Relaxed surfaces of Y2SO6 (C2/c)

Miller indices refer to the conventional cell with roughly a = 13.2 Å, b = 4.1 Å, c = 8.0 Å, beta = 107.6°. A slab's termination, or an adsorbate's site, needn't be the most stable one. Unless it was free, the lattice is the bulk crystal's, which may come from another functional.

A (310) slab (48 O, 8 S and 16 Y atoms), relaxed in r2SCAN+rVV10:
72
Lattice="7.9889 0 0 2.0565 8.8708 0 0 0 26.7269" pbc="T T F"
O 2.067 1.001 7.711
O 2.042 3.911 8.117
O 6.785 7.724 8.149
O 9.17 7.876 8.087
O 5.777 1.051 8.223
O 6.034 3.784 8.412
S 7.947 8.514 8.634
O 4.009 7.648 8.822
Y 3.982 2.993 8.877
Y 8.109 3.114 8.909
S 1.992 0.257 8.956
Y 2.087 5.935 9.006
Y 5.968 5.85 9.166
O 0.769 0.706 9.704
O 8.054 5.213 9.72
O 3.174 0.648 9.793
O 3.989 5.056 9.78
O 8 8.436 10.132
O 1.979 3.286 10.591
O 4.796 2.198 11.024
O 7.201 2.177 11.015
O 2.053 6.627 11.103
O 5.991 6.716 11.225
O 6.029 4.24 11.481
S 6.007 2.785 11.661
Y 4.002 5.887 11.929
Y 8.032 5.977 11.886
Y 6.03 8.813 11.934
Y 10.008 8.783 11.865
S 1.976 3.054 12.039
O 1.977 1.623 12.334
O 3.181 3.686 12.647
O 4.006 7.981 12.622
O 8.775 3.699 12.651
O 8.029 8.073 12.715
O 5.997 2.453 13.091
O 1.992 6.252 13.636
O 7.949 0.632 14.012
O 3.983 0.724 14.105
O 4.808 5.019 14.08
O 7.203 5.006 14.076
O 6.012 7.082 14.392
S 6.013 5.65 14.688
Y 7.946 2.728 14.841
Y 3.987 2.818 14.798
Y 4.016 8.762 14.793
Y 8.026 8.793 14.862
S 1.982 5.92 15.066
O 1.96 4.465 15.246
O 1.998 1.988 15.502
O 5.935 2.077 15.624
O 3.193 6.507 15.703
O 8.777 6.527 15.711
O 6.01 5.418 16.136
O 7.977 0.269 16.595
O 4 3.648 16.946
O 4.814 8.057 16.934
O 7.923 3.492 17.007
O 7.22 7.998 17.023
Y 2.021 2.855 17.561
Y 5.902 2.77 17.721
Y 7.868 5.591 17.818
Y 4.007 5.712 17.849
S 5.997 8.448 17.771
O 3.979 1.057 17.905
S 8.031 0.19 18.093
O 1.955 4.92 18.315
O 2.211 7.654 18.504
O 6.807 0.829 18.64
O 1.204 0.981 18.578
O 5.947 4.793 18.61
O 5.922 7.704 19.016

A (20-1) slab (24 O, 4 S and 8 Y atoms), relaxed in r2SCAN+rVV10:
36
Lattice="4.1424 0 0 2.0712 8.6761 0 0 0 25.7883" pbc="T T F"
O 3.526 5.022 7.595
O 0.895 3.084 7.658
O 4.21 7.843 7.906
S 4.282 4.098 8.433
Y 2.106 7.099 8.496
Y 2.117 1.233 8.68
O 4.235 0.53 9.23
O 5.234 4.891 9.289
O 3.385 3.336 9.354
O 3.03 6.071 10.511
O 4.785 7.738 10.624
O 1.998 1.75 10.832
Y 2.034 3.92 11.443
S 3.928 6.848 11.409
Y 4.108 1.1 11.455
O 4.065 3.22 12.129
O 4.742 5.933 12.213
O 3.05 7.655 12.303
O 3.163 0.056 13.485
O 1.472 1.778 13.576
O 2.149 4.491 13.66
Y 4.18 3.791 14.345
Y 2.106 6.611 14.333
S 2.286 0.863 14.379
O 4.215 5.961 14.956
O 3.5 8.65 15.164
O 3.183 1.64 15.277
O 2.829 4.376 16.435
O 0.98 2.82 16.499
O 1.978 7.181 16.558
Y 4.096 6.478 17.108
Y 4.108 0.613 17.292
S 1.932 3.613 17.355
O 4.075 8.544 17.882
O 1.176 4.627 18.13
O 2.688 2.69 18.194

A (110) slab (36 O, 6 S and 12 Y atoms), relaxed in r2SCAN+rVV10 with the first 24 atoms held:
54
Lattice="6.9714 0 0 -2.3567 7.6333 0 0 0 29.0155" pbc="T T F"
O 0.536 6.402 11.652
O -0.542 1.918 12.338
S 4.04 5.366 12.325
O 2.695 4.955 12.74
S 5.085 1.508 12.753
O 1.618 0.472 13.426
O 4.891 5.623 13.491
O 5.173 0.28 13.59
O 4.473 2.573 13.592
O 0.391 4.273 13.581
Y 1.978 2.669 13.795
Y 0.776 6.478 13.87
Y 0.146 0.015 15.145
Y -1.056 3.825 15.221
O 0.532 2.22 15.435
O 3.421 3.92 15.423
O 2.721 6.213 15.426
O 3.003 0.87 15.524
O -0.695 6.022 15.589
O 5.199 1.538 16.275
S 2.809 4.986 16.262
S 3.854 1.128 16.69
O 1.464 4.576 16.677
O 0.387 0.092 17.363
O -0.338 1.699 7.326
S 6.333 1.893 8.703
O 5.048 2.621 8.929
O 0.407 2.678 9.438
O 6.25 0.576 9.463
O 2.667 0.719 9.589
Y 3.003 2.903 9.817
O 1.944 4.844 9.84
Y 1.949 6.99 10.063
Y 1.249 0.458 11.215
Y 0.334 4.206 11.299
O 4.683 4.337 11.444
O 3.946 6.61 11.495
O 4.25 1.257 11.579
O 1.853 2.596 11.62
O -0.931 3.898 17.396
O 3.644 5.236 17.437
O 1.592 7.516 17.52
O 3.211 2.156 17.572
Y 0.588 2.288 17.717
Y -0.326 6.035 17.8
Y 3.588 7.137 18.953
O 5.95 1.65 19.176
Y 4.891 3.59 19.199
O -1.744 5.775 19.426
O 0.515 3.816 19.578
O 1.644 5.917 19.552
O 2.846 3.872 20.087
S 1.561 4.601 20.313
O 1.261 4.794 21.69
